Relaxed structures from a DFT study of the ligand transfer O* + SOCl2 → O-SOCl* + Cl*, which hands Cl to a top Sn atom (originally bonded to 5 O) on bare rutile SnO2(110)

They can include metastable forms and reference structures, such as a clean host or a free molecule. Learned potentials proposed many of the starting structures, and made any amorphous part.

A slab (Cl2O97SSn48), relaxed in r2SCAN+rVV10 with the first 72 atoms held:
148
Lattice="11.7086 0 0 4.0184 10.9974 0 0 0 30" pbc="T T F"
O 7.163 0.916 6
O 9.784 2.749 6
O 12.405 4.582 6
O 3.318 6.415 6
O 5.939 8.248 6
O 8.56 10.081 6
Sn 5.852 0 7.164
Sn 8.473 1.833 7.164
Sn 11.095 3.666 7.164
Sn 13.716 5.498 7.164
Sn 4.628 7.331 7.164
Sn 7.25 9.164 7.164
O 9.682 0.104 7.285
O 4.644 1.728 7.286
O 12.303 1.937 7.285
O 7.265 3.561 7.286
O 3.216 3.77 7.285
O 9.886 5.394 7.286
O 5.837 5.603 7.285
O 12.507 7.226 7.286
O 8.458 7.436 7.285
O 3.42 9.059 7.286
O 11.079 9.269 7.285
O 6.041 10.892 7.286
Sn 11.706 0 7.57
Sn 2.619 1.833 7.57
Sn 5.24 3.666 7.57
Sn 7.861 5.498 7.57
Sn 10.482 7.331 7.57
Sn 13.104 9.164 7.57
O 7.163 0.916 8.616
O 9.784 2.749 8.616
O 12.405 4.582 8.616
O 3.318 6.415 8.616
O 5.939 8.248 8.616
O 8.56 10.08 8.616
O 11.706 0 9.556
O 2.619 1.833 9.556
O 5.24 3.666 9.556
O 7.861 5.499 9.556
O 10.482 7.332 9.556
O 13.103 9.165 9.556
Sn 7.163 0.916 10.634
Sn 9.784 2.749 10.634
Sn 12.405 4.582 10.634
Sn 3.317 6.415 10.634
Sn 5.939 8.248 10.634
Sn 8.56 10.081 10.634
O 9.226 0.756 10.745
O 5.099 1.077 10.744
O 11.847 2.589 10.745
O 7.72 2.91 10.744
O 2.76 4.421 10.745
O 10.341 4.743 10.744
O 5.381 6.254 10.745
O 12.962 6.576 10.744
O 8.002 8.087 10.745
O 3.875 8.409 10.744
O 10.623 9.92 10.745
O 6.496 10.242 10.744
Sn 1.308 0.916 10.898
Sn 3.929 2.749 10.898
Sn 6.551 4.582 10.898
Sn 9.172 6.415 10.898
Sn 11.793 8.248 10.898
Sn 14.414 10.081 10.898
O 11.706 0 12.166
O 2.619 1.833 12.166
O 5.24 3.666 12.166
O 7.861 5.498 12.166
O 10.482 7.331 12.166
O 13.104 9.164 12.166
O 7.167 0.947 12.717
O 9.795 2.786 12.747
O 3.303 6.388 12.724
O 5.949 8.235 12.715
O 8.564 10.065 12.717
O 12.375 4.59 12.758
Sn 5.856 0.005 13.971
Sn 8.492 1.847 14.007
Sn 4.616 7.328 13.962
Sn 7.247 9.166 13.988
O 9.647 0.162 14.131
O 4.677 1.665 14.117
Sn 11.104 3.671 14.103
O 3.17 3.816 14.126
Sn 13.691 5.484 14.053
O 12.552 7.185 14.138
O 3.459 9.004 14.126
O 11.046 9.337 14.098
O 6.081 10.83 14.129
O 12.267 1.983 14.156
O 7.298 3.523 14.184
Sn 5.223 3.658 14.208
O 9.904 5.357 14.219
Sn 7.855 5.5 14.24
O 5.807 5.657 14.165
Sn 10.498 7.346 14.205
O 8.413 7.484 14.173
Sn 15.724 10.996 14.249
Sn 2.613 1.83 14.255
Sn 13.107 9.174 14.25
O 7.149 0.907 15.31
O 3.359 6.421 15.319
O 5.938 8.239 15.32
O 8.566 10.069 15.332
O 9.761 2.734 15.38
O 12.413 4.596 15.433
O 5.176 3.633 16.21
O 10.505 7.461 16.202
O 2.642 1.783 16.268
O 13.098 9.21 16.267
O 4.04 10.94 16.264
O 7.803 5.552 16.352
Sn 7.144 0.919 17.29
Sn 3.323 6.419 17.303
Sn 5.926 8.268 17.296
Sn 8.561 10.078 17.317
Sn 9.777 2.75 17.42
O 10.311 4.731 17.429
O 13.028 6.592 17.44
O 11.796 2.626 17.459
O 7.697 2.889 17.453
O 2.789 4.493 17.49
Sn 6.444 4.511 17.536
Sn 12.408 4.599 17.549
Sn 9.279 6.479 17.484
O 9.139 0.799 17.556
O 5.126 1.026 17.597
O 5.394 6.308 17.642
O 7.957 8.097 17.624
O 3.923 8.344 17.614
O 10.576 9.973 17.624
O 6.548 10.176 17.626
Sn 1.278 0.939 17.704
Sn 3.883 2.742 17.728
Sn 11.841 8.267 17.731
Sn 14.406 10.099 17.711
O 5.267 3.659 18.849
O 10.452 7.32 18.819
O 11.69 0.015 18.878
O 2.599 1.816 18.89
O 13.122 9.182 18.907
O 7.985 5.393 19.018
Cl 12.454 4.707 19.903
Cl 9.486 2.835 19.955
S 8.535 5.029 20.424
O 7.461 4.693 21.303

A slab (Cl2O97SSn48), relaxed in r2SCAN+rVV10 with the first 72 atoms held:
148
Lattice="11.7086 0 0 4.0184 10.9974 0 0 0 30" pbc="T T F"
O 7.163 0.916 6
O 9.784 2.749 6
O 12.405 4.582 6
O 3.318 6.415 6
O 5.939 8.248 6
O 8.56 10.081 6
Sn 5.852 0 7.164
Sn 8.473 1.833 7.164
Sn 11.095 3.666 7.164
Sn 13.716 5.498 7.164
Sn 4.628 7.331 7.164
Sn 7.25 9.164 7.164
O 9.682 0.104 7.285
O 4.644 1.728 7.286
O 12.303 1.937 7.285
O 7.265 3.561 7.286
O 3.216 3.77 7.285
O 9.886 5.394 7.286
O 5.837 5.603 7.285
O 12.507 7.226 7.286
O 8.458 7.436 7.285
O 3.42 9.059 7.286
O 11.079 9.269 7.285
O 6.041 10.892 7.286
Sn 11.706 0 7.57
Sn 2.619 1.833 7.57
Sn 5.24 3.666 7.57
Sn 7.861 5.498 7.57
Sn 10.482 7.331 7.57
Sn 13.104 9.164 7.57
O 7.163 0.916 8.616
O 9.784 2.749 8.616
O 12.405 4.582 8.616
O 3.318 6.415 8.616
O 5.939 8.248 8.616
O 8.56 10.08 8.616
O 11.706 0 9.556
O 2.619 1.833 9.556
O 5.24 3.666 9.556
O 7.861 5.499 9.556
O 10.482 7.332 9.556
O 13.103 9.165 9.556
Sn 7.163 0.916 10.634
Sn 9.784 2.749 10.634
Sn 12.405 4.582 10.634
Sn 3.317 6.415 10.634
Sn 5.939 8.248 10.634
Sn 8.56 10.081 10.634
O 9.226 0.756 10.745
O 5.099 1.077 10.744
O 11.847 2.589 10.745
O 7.72 2.91 10.744
O 2.76 4.421 10.745
O 10.341 4.743 10.744
O 5.381 6.254 10.745
O 12.962 6.576 10.744
O 8.002 8.087 10.745
O 3.875 8.409 10.744
O 10.623 9.92 10.745
O 6.496 10.242 10.744
Sn 1.308 0.916 10.898
Sn 3.929 2.749 10.898
Sn 6.551 4.582 10.898
Sn 9.172 6.415 10.898
Sn 11.793 8.248 10.898
Sn 14.414 10.081 10.898
O 11.706 0 12.166
O 2.619 1.833 12.166
O 5.24 3.666 12.166
O 7.861 5.498 12.166
O 10.482 7.331 12.166
O 13.104 9.164 12.166
O 7.193 0.902 12.716
O 9.825 2.744 12.742
O 3.292 6.407 12.725
O 5.934 8.256 12.716
O 8.55 10.084 12.718
O 12.407 4.549 12.755
Sn 5.858 -0.001 13.973
Sn 8.493 1.841 13.998
Sn 4.623 7.319 13.965
Sn 7.251 9.158 13.99
O 4.696 1.672 14.088
O 7.309 3.506 14.12
Sn 11.106 3.671 14.095
O 9.918 5.341 14.148
Sn 13.696 5.481 14.051
O 5.799 5.656 14.138
O 12.536 7.168 14.118
O 8.414 7.492 14.139
O 11.033 9.321 14.13
O 9.658 0.147 14.188
Sn 2.64 1.838 14.207
O 12.276 1.966 14.216
O 3.194 3.825 14.151
O 3.463 9.011 14.155
Sn 13.095 9.148 14.21
O 6.073 10.831 14.165
Sn 4.019 10.988 14.24
Sn 5.254 3.66 14.252
Sn 7.863 5.493 14.251
Sn 10.48 7.322 14.254
O 7.14 0.924 15.31
O 3.332 6.458 15.321
O 5.928 8.252 15.324
O 8.549 10.093 15.334
O 9.752 2.739 15.366
O 12.412 4.601 15.427
O 2.765 1.784 16.203
O 13.073 9.094 16.213
O 5.307 3.617 16.271
O 7.831 5.513 16.268
O 10.456 7.345 16.268
O 4.059 10.905 16.347
Sn 7.153 0.903 17.29
O 11.85 2.564 17.337
Sn 3.323 6.419 17.304
Sn 5.958 8.221 17.301
Sn 8.56 10.078 17.319
O 9.187 0.727 17.409
Sn 9.802 2.71 17.397
O 2.801 4.474 17.433
Sn 1.409 0.981 17.491
O 10.35 4.649 17.504
Sn 12.424 4.567 17.539
O 13.041 6.565 17.517
Sn 14.319 10.008 17.546
O 5.133 1.008 17.643
O 7.764 2.803 17.643
O 5.338 6.312 17.597
O 7.966 8.151 17.609
O 10.59 9.96 17.582
O 6.492 10.186 17.644
Sn 3.965 2.783 17.727
Sn 6.574 4.56 17.723
Sn 9.186 6.367 17.71
Sn 11.773 8.202 17.719
O 3.936 8.4 17.667
O 2.59 1.821 18.817
O 13.102 9.187 18.846
O 5.258 3.676 18.909
O 7.849 5.51 18.887
O 10.464 7.317 18.887
O 11.559 0.262 19
O 10.115 2.229 19.525
Cl 12.498 4.505 19.899
S 11.11 1.289 20.116
Cl 9.946 0.051 21.276

A slab (Cl2O97SSn48), relaxed in r2SCAN+rVV10 with the first 72 atoms held:
148
Lattice="11.7086 0 0 4.0184 10.9974 0 0 0 30" pbc="T T F"
O 7.163 0.916 6
O 9.784 2.749 6
O 12.405 4.582 6
O 3.318 6.415 6
O 5.939 8.248 6
O 8.56 10.081 6
Sn 5.852 0 7.164
Sn 8.473 1.833 7.164
Sn 11.095 3.666 7.164
Sn 13.716 5.498 7.164
Sn 4.628 7.331 7.164
Sn 7.25 9.164 7.164
O 9.682 0.104 7.285
O 4.644 1.728 7.286
O 12.303 1.937 7.285
O 7.265 3.561 7.286
O 3.216 3.77 7.285
O 9.886 5.394 7.286
O 5.837 5.603 7.285
O 12.507 7.226 7.286
O 8.458 7.436 7.285
O 3.42 9.059 7.286
O 11.079 9.269 7.285
O 6.041 10.892 7.286
Sn 11.706 0 7.57
Sn 2.619 1.833 7.57
Sn 5.24 3.666 7.57
Sn 7.861 5.498 7.57
Sn 10.482 7.331 7.57
Sn 13.104 9.164 7.57
O 7.163 0.916 8.616
O 9.784 2.749 8.616
O 12.405 4.582 8.616
O 3.318 6.415 8.616
O 5.939 8.248 8.616
O 8.56 10.08 8.616
O 11.706 0 9.556
O 2.619 1.833 9.556
O 5.24 3.666 9.556
O 7.861 5.499 9.556
O 10.482 7.332 9.556
O 13.103 9.165 9.556
Sn 7.163 0.916 10.634
Sn 9.784 2.749 10.634
Sn 12.405 4.582 10.634
Sn 3.317 6.415 10.634
Sn 5.939 8.248 10.634
Sn 8.56 10.081 10.634
O 9.226 0.756 10.745
O 5.099 1.077 10.744
O 11.847 2.589 10.745
O 7.72 2.91 10.744
O 2.76 4.421 10.745
O 10.341 4.743 10.744
O 5.381 6.254 10.745
O 12.962 6.576 10.744
O 8.002 8.087 10.745
O 3.875 8.409 10.744
O 10.623 9.92 10.745
O 6.496 10.242 10.744
Sn 1.308 0.916 10.898
Sn 3.929 2.749 10.898
Sn 6.551 4.582 10.898
Sn 9.172 6.415 10.898
Sn 11.793 8.248 10.898
Sn 14.414 10.081 10.898
O 11.706 0 12.166
O 2.619 1.833 12.166
O 5.24 3.666 12.166
O 7.861 5.498 12.166
O 10.482 7.331 12.166
O 13.104 9.164 12.166
O 7.129 0.921 12.718
O 9.823 2.755 12.723
O 3.3 6.38 12.723
O 5.946 8.28 12.719
O 8.546 10.1 12.742
O 12.417 4.566 12.753
Sn 8.477 1.836 13.946
Sn 4.624 7.33 13.948
Sn 7.26 9.171 14.035
Sn 9.86 10.989 14.035
O 9.633 0.155 14.1
O 7.314 3.513 14.103
Sn 11.11 3.681 14.06
O 9.922 5.343 14.148
Sn 13.696 5.489 14.061
O 5.807 5.667 14.099
O 12.542 7.175 14.148
O 8.419 7.493 14.137
O 3.449 8.997 14.104
O 11.038 9.325 14.137
O 4.67 1.682 14.199
Sn 2.616 1.834 14.246
O 12.275 1.982 14.194
Sn 5.26 3.681 14.2
O 3.184 3.81 14.2
Sn 13.098 9.163 14.25
O 6.076 10.85 14.193
Sn 15.706 10.984 14.205
Sn 7.865 5.503 14.252
Sn 10.481 7.333 14.255
O 7.183 0.934 15.31
O 9.76 2.725 15.315
O 3.35 6.429 15.314
O 5.917 8.236 15.316
O 12.404 4.581 15.434
O 8.56 10.078 15.401
O 5.346 3.731 16.2
O 15.638 10.924 16.205
O 7.844 5.511 16.272
O 10.468 7.348 16.266
O 13.096 9.182 16.268
O 2.614 1.827 16.354
Sn 7.17 0.923 17.29
Sn 9.781 2.742 17.298
Sn 3.325 6.415 17.296
Sn 5.929 8.246 17.298
Sn 1.183 0.837 17.507
O 5.131 1.084 17.469
O 11.811 2.571 17.469
Sn 4.044 2.835 17.471
O 2.792 4.449 17.453
Sn 12.403 4.587 17.539
O 10.334 4.661 17.518
O 13.041 6.555 17.509
Sn 8.562 10.081 17.453
O 6.483 10.219 17.499
O 9.19 0.809 17.608
O 7.753 2.854 17.607
O 5.342 6.305 17.619
O 7.925 8.132 17.58
O 3.914 8.356 17.602
O 10.61 10.006 17.564
Sn 6.588 4.607 17.747
Sn 9.174 6.412 17.708
Sn 11.791 8.241 17.704
Sn 14.371 10.05 17.74
O 5.221 3.627 18.836
O 4.032 10.993 18.841
O 7.878 5.511 18.913
O 10.469 7.347 18.867
O 13.077 9.151 18.907
O 2.71 1.743 18.985
Cl 12.534 4.44 19.902
Cl 8.449 10.324 19.974
S 3.112 1.432 20.434
O 2.013 0.919 21.183

A slab (Cl2O97SSn48), relaxed in r2SCAN+rVV10 with the first 72 atoms held:
148
Lattice="11.7086 0 0 4.0184 10.9974 0 0 0 30" pbc="T T F"
O 7.163 0.916 6
O 9.784 2.749 6
O 12.405 4.582 6
O 3.318 6.415 6
O 5.939 8.248 6
O 8.56 10.081 6
Sn 5.852 0 7.164
Sn 8.473 1.833 7.164
Sn 11.095 3.666 7.164
Sn 13.716 5.498 7.164
Sn 4.628 7.331 7.164
Sn 7.25 9.164 7.164
O 9.682 0.104 7.285
O 4.644 1.728 7.286
O 12.303 1.937 7.285
O 7.265 3.561 7.286
O 3.216 3.77 7.285
O 9.886 5.394 7.286
O 5.837 5.603 7.285
O 12.507 7.226 7.286
O 8.458 7.436 7.285
O 3.42 9.059 7.286
O 11.079 9.269 7.285
O 6.041 10.892 7.286
Sn 11.706 0 7.57
Sn 2.619 1.833 7.57
Sn 5.24 3.666 7.57
Sn 7.861 5.498 7.57
Sn 10.482 7.331 7.57
Sn 13.104 9.164 7.57
O 7.163 0.916 8.616
O 9.784 2.749 8.616
O 12.405 4.582 8.616
O 3.318 6.415 8.616
O 5.939 8.248 8.616
O 8.56 10.08 8.616
O 11.706 0 9.556
O 2.619 1.833 9.556
O 5.24 3.666 9.556
O 7.861 5.499 9.556
O 10.482 7.332 9.556
O 13.103 9.165 9.556
Sn 7.163 0.916 10.634
Sn 9.784 2.749 10.634
Sn 12.405 4.582 10.634
Sn 3.317 6.415 10.634
Sn 5.939 8.248 10.634
Sn 8.56 10.081 10.634
O 9.226 0.756 10.745
O 5.099 1.077 10.744
O 11.847 2.589 10.745
O 7.72 2.91 10.744
O 2.76 4.421 10.745
O 10.341 4.743 10.744
O 5.381 6.254 10.745
O 12.962 6.576 10.744
O 8.002 8.087 10.745
O 3.875 8.409 10.744
O 10.623 9.92 10.745
O 6.496 10.242 10.744
Sn 1.308 0.916 10.898
Sn 3.929 2.749 10.898
Sn 6.551 4.582 10.898
Sn 9.172 6.415 10.898
Sn 11.793 8.248 10.898
Sn 14.414 10.081 10.898
O 11.706 0 12.166
O 2.619 1.833 12.166
O 5.24 3.666 12.166
O 7.861 5.498 12.166
O 10.482 7.331 12.166
O 13.104 9.164 12.166
O 7.128 0.929 12.716
O 9.819 2.763 12.723
O 3.293 6.386 12.724
O 5.938 8.285 12.718
O 8.542 10.105 12.737
O 12.412 4.573 12.753
Sn 8.478 1.839 13.946
Sn 4.62 7.331 13.95
Sn 7.256 9.172 14.025
Sn 9.859 10.995 14.025
O 9.634 0.158 14.091
O 7.312 3.514 14.12
Sn 11.109 3.685 14.062
Sn 13.692 5.492 14.063
O 5.804 5.669 14.087
O 8.416 7.497 14.125
O 3.447 9 14.122
O 11.034 9.329 14.125
O 4.669 1.684 14.2
Sn 2.612 1.839 14.246
O 12.274 1.986 14.185
Sn 5.255 3.685 14.203
O 3.18 3.814 14.191
O 9.919 5.347 14.161
O 12.539 7.18 14.16
Sn 13.093 9.169 14.249
O 6.075 10.852 14.197
Sn 15.705 10.99 14.208
Sn 7.86 5.509 14.253
Sn 10.477 7.339 14.256
O 7.196 0.914 15.304
O 9.766 2.719 15.314
O 3.353 6.423 15.316
O 5.929 8.22 15.313
O 12.405 4.581 15.437
O 8.565 10.067 15.386
O 5.319 3.761 16.203
O 15.631 10.952 16.21
O 7.824 5.55 16.274
O 10.446 7.381 16.27
O 13.064 9.211 16.268
O 2.599 1.847 16.352
Sn 7.17 0.924 17.282
Sn 9.783 2.743 17.297
Sn 3.319 6.421 17.298
Sn 5.932 8.238 17.294
O 5.135 1.102 17.381
Sn 8.538 10.112 17.425
Sn 1.192 0.846 17.525
O 11.811 2.578 17.491
Sn 4.029 2.842 17.484
O 2.782 4.458 17.482
Sn 12.39 4.602 17.548
O 10.321 4.669 17.491
O 13.034 6.57 17.49
O 6.465 10.211 17.45
O 9.184 0.814 17.622
O 7.752 2.861 17.579
O 5.335 6.308 17.644
O 3.911 8.364 17.577
Sn 6.584 4.607 17.742
Sn 9.169 6.422 17.715
O 7.929 8.166 17.653
Sn 11.781 8.251 17.714
O 10.574 10.021 17.651
Sn 14.369 10.056 17.727
O 5.241 3.6 18.836
O 4.027 10.99 18.842
O 7.875 5.509 18.911
O 10.487 7.32 18.875
O 13.085 9.152 18.904
O 2.819 1.609 18.98
O 8.283 10.661 19.551
Cl 12.492 4.468 19.903
S 3.603 0.879 20.126
Cl 2.041 0.122 21.216

A slab (Cl2O97SSn48), relaxed in r2SCAN+rVV10 with the first 72 atoms held:
148
Lattice="11.7086 0 0 4.0184 10.9974 0 0 0 30" pbc="T T F"
O 7.163 0.916 6
O 9.784 2.749 6
O 12.405 4.582 6
O 3.318 6.415 6
O 5.939 8.248 6
O 8.56 10.081 6
Sn 5.852 0 7.164
Sn 8.473 1.833 7.164
Sn 11.095 3.666 7.164
Sn 13.716 5.498 7.164
Sn 4.628 7.331 7.164
Sn 7.25 9.164 7.164
O 9.682 0.104 7.285
O 4.644 1.728 7.286
O 12.303 1.937 7.285
O 7.265 3.561 7.286
O 3.216 3.77 7.285
O 9.886 5.394 7.286
O 5.837 5.603 7.285
O 12.507 7.226 7.286
O 8.458 7.436 7.285
O 3.42 9.059 7.286
O 11.079 9.269 7.285
O 6.041 10.892 7.286
Sn 11.706 0 7.57
Sn 2.619 1.833 7.57
Sn 5.24 3.666 7.57
Sn 7.861 5.498 7.57
Sn 10.482 7.331 7.57
Sn 13.104 9.164 7.57
O 7.163 0.916 8.616
O 9.784 2.749 8.616
O 12.405 4.582 8.616
O 3.318 6.415 8.616
O 5.939 8.248 8.616
O 8.56 10.08 8.616
O 11.706 0 9.556
O 2.619 1.833 9.556
O 5.24 3.666 9.556
O 7.861 5.499 9.556
O 10.482 7.332 9.556
O 13.103 9.165 9.556
Sn 7.163 0.916 10.634
Sn 9.784 2.749 10.634
Sn 12.405 4.582 10.634
Sn 3.317 6.415 10.634
Sn 5.939 8.248 10.634
Sn 8.56 10.081 10.634
O 9.226 0.756 10.745
O 5.099 1.077 10.744
O 11.847 2.589 10.745
O 7.72 2.91 10.744
O 2.76 4.421 10.745
O 10.341 4.743 10.744
O 5.381 6.254 10.745
O 12.962 6.576 10.744
O 8.002 8.087 10.745
O 3.875 8.409 10.744
O 10.623 9.92 10.745
O 6.496 10.242 10.744
Sn 1.308 0.916 10.898
Sn 3.929 2.749 10.898
Sn 6.551 4.582 10.898
Sn 9.172 6.415 10.898
Sn 11.793 8.248 10.898
Sn 14.414 10.081 10.898
O 11.706 0 12.166
O 2.619 1.833 12.166
O 5.24 3.666 12.166
O 7.861 5.498 12.166
O 10.482 7.331 12.166
O 13.104 9.164 12.166
O 7.162 0.88 12.716
O 9.808 2.779 12.723
O 3.282 6.403 12.724
O 5.972 8.235 12.718
O 8.576 10.057 12.737
O 12.398 4.592 12.753
Sn 8.481 1.836 13.946
Sn 4.625 7.325 13.95
Sn 7.258 9.168 14.025
Sn 9.863 10.988 14.025
O 9.654 0.166 14.12
O 4.684 1.666 14.125
O 7.298 3.499 14.091
Sn 11.118 3.673 14.062
Sn 13.701 5.479 14.063
O 5.789 5.65 14.122
O 3.47 9.007 14.087
O 6.083 10.834 14.126
O 12.27 1.985 14.161
Sn 5.241 3.654 14.249
O 3.182 3.817 14.159
O 9.921 5.35 14.185
Sn 7.847 5.483 14.208
O 12.535 7.179 14.192
Sn 10.485 7.324 14.247
O 8.431 7.483 14.196
Sn 13.127 9.172 14.203
O 11.046 9.309 14.2
Sn 2.623 1.826 14.257
Sn 4.025 10.993 14.253
O 7.171 0.948 15.304
O 9.749 2.743 15.315
O 3.336 6.446 15.315
O 5.909 8.249 15.313
O 12.403 4.583 15.437
O 8.549 10.091 15.386
O 7.786 5.427 16.21
O 13.22 9.206 16.203
O 2.652 1.782 16.271
O 5.271 3.612 16.268
O 4.051 10.945 16.274
O 10.488 7.309 16.352
Sn 7.171 0.921 17.283
Sn 9.778 2.751 17.297
Sn 3.323 6.415 17.297
Sn 5.926 8.246 17.294
O 7.963 8.069 17.45
O 10.659 9.947 17.382
Sn 8.581 10.05 17.426
O 11.771 2.596 17.491
O 2.778 4.492 17.49
Sn 12.418 4.563 17.547
O 10.318 4.713 17.49
Sn 9.066 6.33 17.526
O 13.004 6.584 17.481
Sn 11.914 8.31 17.483
O 9.191 0.803 17.579
O 7.76 2.851 17.622
O 5.35 6.304 17.574
O 3.909 8.347 17.645
Sn 1.313 0.912 17.715
O 5.175 0.996 17.653
Sn 3.928 2.737 17.715
Sn 6.511 4.549 17.726
O 6.544 10.146 17.653
Sn 14.449 10.104 17.743
O 7.856 5.513 18.842
O 13.042 9.188 18.836
O 0.012 0.009 18.912
O 2.609 1.841 18.876
O 5.221 3.656 18.904
O 10.341 7.595 18.98
O 9.006 9.618 19.552
Cl 12.326 4.703 19.903
S 9.927 8.584 20.125
Cl 8.69 7.375 21.225

A slab (Cl2O97SSn48), relaxed in r2SCAN+rVV10 with the first 72 atoms held:
148
Lattice="11.7086 0 0 4.0184 10.9974 0 0 0 30" pbc="T T F"
O 7.163 0.916 6
O 9.784 2.749 6
O 12.405 4.582 6
O 3.318 6.415 6
O 5.939 8.248 6
O 8.56 10.081 6
Sn 5.852 0 7.164
Sn 8.473 1.833 7.164
Sn 11.095 3.666 7.164
Sn 13.716 5.498 7.164
Sn 4.628 7.331 7.164
Sn 7.25 9.164 7.164
O 9.682 0.104 7.285
O 4.644 1.728 7.286
O 12.303 1.937 7.285
O 7.265 3.561 7.286
O 3.216 3.77 7.285
O 9.886 5.394 7.286
O 5.837 5.603 7.285
O 12.507 7.226 7.286
O 8.458 7.436 7.285
O 3.42 9.059 7.286
O 11.079 9.269 7.285
O 6.041 10.892 7.286
Sn 11.706 0 7.57
Sn 2.619 1.833 7.57
Sn 5.24 3.666 7.57
Sn 7.861 5.498 7.57
Sn 10.482 7.331 7.57
Sn 13.104 9.164 7.57
O 7.163 0.916 8.616
O 9.784 2.749 8.616
O 12.405 4.582 8.616
O 3.318 6.415 8.616
O 5.939 8.248 8.616
O 8.56 10.08 8.616
O 11.706 0 9.556
O 2.619 1.833 9.556
O 5.24 3.666 9.556
O 7.861 5.499 9.556
O 10.482 7.332 9.556
O 13.103 9.165 9.556
Sn 7.163 0.916 10.634
Sn 9.784 2.749 10.634
Sn 12.405 4.582 10.634
Sn 3.317 6.415 10.634
Sn 5.939 8.248 10.634
Sn 8.56 10.081 10.634
O 9.226 0.756 10.745
O 5.099 1.077 10.744
O 11.847 2.589 10.745
O 7.72 2.91 10.744
O 2.76 4.421 10.745
O 10.341 4.743 10.744
O 5.381 6.254 10.745
O 12.962 6.576 10.744
O 8.002 8.087 10.745
O 3.875 8.409 10.744
O 10.623 9.92 10.745
O 6.496 10.242 10.744
Sn 1.308 0.916 10.898
Sn 3.929 2.749 10.898
Sn 6.551 4.582 10.898
Sn 9.172 6.415 10.898
Sn 11.793 8.248 10.898
Sn 14.414 10.081 10.898
O 11.706 0 12.166
O 2.619 1.833 12.166
O 5.24 3.666 12.166
O 7.861 5.498 12.166
O 10.482 7.331 12.166
O 13.104 9.164 12.166
O 7.129 0.93 12.718
O 9.819 2.762 12.724
O 3.292 6.386 12.723
O 5.939 8.285 12.715
O 8.543 10.106 12.737
O 12.411 4.572 12.753
Sn 4.62 7.329 13.946
Sn 8.476 1.84 13.95
Sn 7.256 9.175 14.024
Sn 9.862 10.994 14.025
O 9.631 0.158 14.087
O 7.312 3.515 14.122
Sn 11.109 3.685 14.063
Sn 13.692 5.491 14.062
O 5.803 5.666 14.091
O 8.417 7.499 14.125
O 3.447 8.999 14.121
O 11.037 9.329 14.125
O 4.67 1.682 14.197
Sn 2.615 1.841 14.247
O 12.275 1.986 14.191
Sn 5.254 3.682 14.208
O 3.18 3.815 14.185
O 9.919 5.348 14.16
Sn 7.86 5.51 14.249
O 12.54 7.18 14.161
O 6.073 10.854 14.2
Sn 15.701 10.99 14.203
Sn 10.477 7.339 14.257
Sn 13.094 9.169 14.253
O 7.191 0.916 15.314
O 9.765 2.719 15.316
O 3.352 6.421 15.314
O 5.93 8.216 15.303
O 12.406 4.581 15.437
O 8.571 10.072 15.386
O 5.316 3.737 16.209
O 15.607 10.957 16.203
O 7.831 5.552 16.268
O 10.448 7.383 16.271
O 13.068 9.218 16.274
O 2.613 1.856 16.352
Sn 7.174 0.92 17.296
Sn 9.779 2.75 17.298
Sn 3.323 6.414 17.297
Sn 5.93 8.244 17.282
Sn 8.538 10.111 17.425
O 6.46 10.216 17.378
Sn 1.188 0.855 17.484
O 5.138 1.096 17.454
O 11.806 2.581 17.484
Sn 4.036 2.835 17.526
O 2.783 4.452 17.488
Sn 12.392 4.603 17.547
O 10.323 4.673 17.492
O 13.039 6.57 17.489
O 9.192 0.818 17.645
O 7.75 2.861 17.578
O 5.341 6.315 17.62
O 3.91 8.362 17.578
Sn 6.59 4.617 17.726
Sn 9.174 6.428 17.715
O 7.925 8.168 17.651
Sn 11.788 8.254 17.714
O 10.576 10.016 17.652
Sn 14.38 10.058 17.743
O 5.243 3.656 18.841
O 4.079 10.973 18.837
O 7.878 5.513 18.904
O 10.493 7.325 18.875
O 13.089 9.155 18.912
O 2.763 1.568 18.982
O 8.105 10.533 19.549
Cl 12.492 4.467 19.903
S 3.184 0.583 20.128
Cl 4.45 1.787 21.2
